Relaxed structures: I222 Ag2BaSnSe4(010) on R-3m Ba2NF(0001)

1 cell of Ag2BaSnSe4(010) on 4 of Ba2NF(0001), with [100] along [1-100]; the film is strained by −3.5% and −4.7% in the plane and +5.2% along its normal. The learned potential PET-MAD placed the film on the substrate, for up to three pairs of terminations. DFT then relaxed up to 6 Å on each side of the interface, with the rest of the substrate held and the rest of the film rigid, and the same atoms of each slab alone.

The interface (12 Ag, 38 Ba, 16 F, 16 N, 24 Se and 6 Sn atoms), relaxed in r2SCAN+rVV10:
112
Lattice="-5.9652 -3.444 0 3.9768 -6.888 0 0 0 64" pbc="T T F"
F 1.969 -8.043 7.21
F -0.02 -4.599 7.21
Ba 1.927 -5.778 8.471
Ba -0.062 -2.334 8.471
Ba -1.95 -5.724 8.564
Ba -3.938 -2.28 8.564
N -0.014 -6.891 9.955
N -2.002 -3.446 9.955
N 3.967 -6.882 10.188
N 1.979 -3.438 10.188
Ba 2.016 -8.015 11.529
Ba 0.028 -4.571 11.529
Ba -2.013 -8.046 11.571
Ba -4.001 -4.602 11.571
F -1.988 -5.74 13.432
F 1.988 -5.74 13.432
F -3.977 -2.296 13.432
F 0 -2.296 13.432
Ba 0 -6.888 15.214
Ba -1.988 -3.444 15.214
Ba 1.988 -3.444 15.214
Ba 0 0 15.214
N -1.988 -8.036 16.716
N -3.977 -4.592 16.716
N 0 -4.592 16.716
N -1.988 -1.148 16.716
Ba -1.988 -5.74 18.219
Ba 1.988 -5.74 18.219
Ba -3.977 -2.296 18.219
Ba 0 -2.296 18.219
F 0 -6.888 20.001
F -1.988 -3.444 20.001
F 1.988 -3.444 20.001
F 0 0 20.001
Ba -1.988 -8.036 21.784
Ba -3.977 -4.592 21.784
Ba 0 -4.592 21.784
Ba -1.988 -1.148 21.784
N -1.988 -5.74 23.286
N 1.988 -5.74 23.286
N -3.977 -2.296 23.286
N 0 -2.296 23.286
Ba 0 -6.888 24.788
Ba -1.988 -3.444 24.788
Ba 1.988 -3.444 24.788
Ba 0 0 24.788
F -1.988 -8.036 26.571
F -3.977 -4.592 26.571
F 0 -4.592 26.571
F -1.988 -1.148 26.571
Ba -2.053 -5.795 28.343
Ba 1.971 -5.793 28.336
Ba -0.084 -9.213 28.424
Ba -0.048 -2.318 28.424
N 0.056 -6.878 29.769
N -2.062 -3.464 29.837
N -3.929 -6.878 29.94
N -0.035 -0.053 29.959
Ba -0.097 -4.713 31.276
Ba 1.944 -8.003 31.376
Ba -3.935 -4.609 31.446
Ba -2.224 -8.056 31.531
F -1.709 -5.854 33.114
F 1.659 -5.789 33.085
Se -0.03 -2.665 33.929
Se -0.041 -8.959 33.955
Ba -0.015 -5.83 35.084
Sn -2.012 -2.389 35.525
Ag -1.687 -9.672 35.704
Ag -4.341 -5.43 35.683
Se 2.398 -7.264 36.998
Se -2.455 -4.411 36.98
Se -1.047 -8.015 37.914
Se 0.989 -3.642 37.908
Sn -3.013 -7.55 39.438
Ba -5 -4.107 39.422
Ag 0.716 -7.105 39.476
Ag -0.773 -4.557 39.468
Se 2.428 -6.042 40.987
Se -2.485 -5.613 40.985
Se 0.009 -8.771 41.842
Se -0.063 -2.888 41.843
Ag -1.755 -9.729 43.389
Ba -0.03 -5.829 43.376
Ag -4.268 -5.367 43.389
Sn -2.016 -2.385 43.376
Se 2.486 -7.335 44.92
Se -2.543 -4.32 44.922
Se -1.057 -8.054 45.778
Se 1.003 -3.605 45.777
Sn -3.01 -7.551 47.311
Ag 0.703 -7.089 47.324
Ag -0.761 -4.563 47.323
Ba -5.001 -4.107 47.311
Se 2.428 -6.042 48.857
Se -2.485 -5.613 48.855
Se 0.009 -8.771 49.712
Se -0.063 -2.888 49.713
Ba -0.03 -5.829 51.246
Sn -2.016 -2.385 51.246
Ag -1.755 -9.729 51.258
Ag -4.268 -5.367 51.259
Se 2.48 -7.315 52.761
Se -2.537 -4.341 52.764
Se -1.034 -7.982 53.771
Se 0.983 -3.678 53.772
Ba -5.001 -4.109 55.038
Ag 0.832 -7.006 55.175
Ag -0.884 -4.639 55.181
Sn -3.006 -7.549 55.363
Se 2.556 -6.148 56.791
Se -2.607 -5.505 56.792

The strained slab of I222 Ag2BaSnSe4(010) alone (12 Ag, 6 Ba, 24 Se and 6 Sn atoms), relaxed in r2SCAN+rVV10:
48
Lattice="-5.9652 -3.444 0 3.9768 -6.888 0 0 0 36" pbc="T T F"
Se -0.01 -8.6 6.53
Se -0.053 -3.071 6.531
Sn -2.019 -2.39 7.954
Ag -1.59 -9.652 8.176
Ag -4.439 -5.459 8.175
Ba -0.033 -5.836 8.308
Se 2.59 -7.356 9.543
Se -2.655 -4.312 9.543
Se -1.053 -8.06 10.606
Se 0.985 -3.607 10.605
Sn -3.018 -7.557 12.12
Ag 0.745 -7.1 12.084
Ag -0.827 -4.566 12.069
Ba -5.006 -4.113 12.09
Se 2.422 -6.049 13.647
Se -2.491 -5.62 13.644
Se 0.003 -8.778 14.501
Se -0.069 -2.895 14.503
Ag -1.761 -9.736 16.048
Ba -0.036 -5.836 16.036
Ag -4.274 -5.374 16.049
Sn -2.022 -2.392 16.036
Se 2.48 -7.342 17.579
Se -2.549 -4.327 17.582
Se -1.063 -8.061 18.438
Se 0.997 -3.612 18.436
Sn -3.016 -7.558 19.971
Ag 0.697 -7.096 19.984
Ag -0.767 -4.57 19.983
Ba -5.007 -4.114 19.971
Se 2.422 -6.049 21.517
Se -2.491 -5.62 21.514
Se 0.003 -8.778 22.371
Se -0.069 -2.895 22.373
Ag -1.761 -9.736 23.918
Ba -0.036 -5.836 23.906
Ag -4.274 -5.374 23.919
Sn -2.022 -2.392 23.906
Se 2.474 -7.322 25.421
Se -2.543 -4.348 25.424
Se -1.04 -7.989 26.431
Se 0.976 -3.685 26.431
Ba -5.007 -4.116 27.698
Ag 0.826 -7.013 27.835
Ag -0.89 -4.646 27.841
Sn -3.012 -7.556 28.023
Se 2.55 -6.155 29.451
Se -2.614 -5.511 29.452
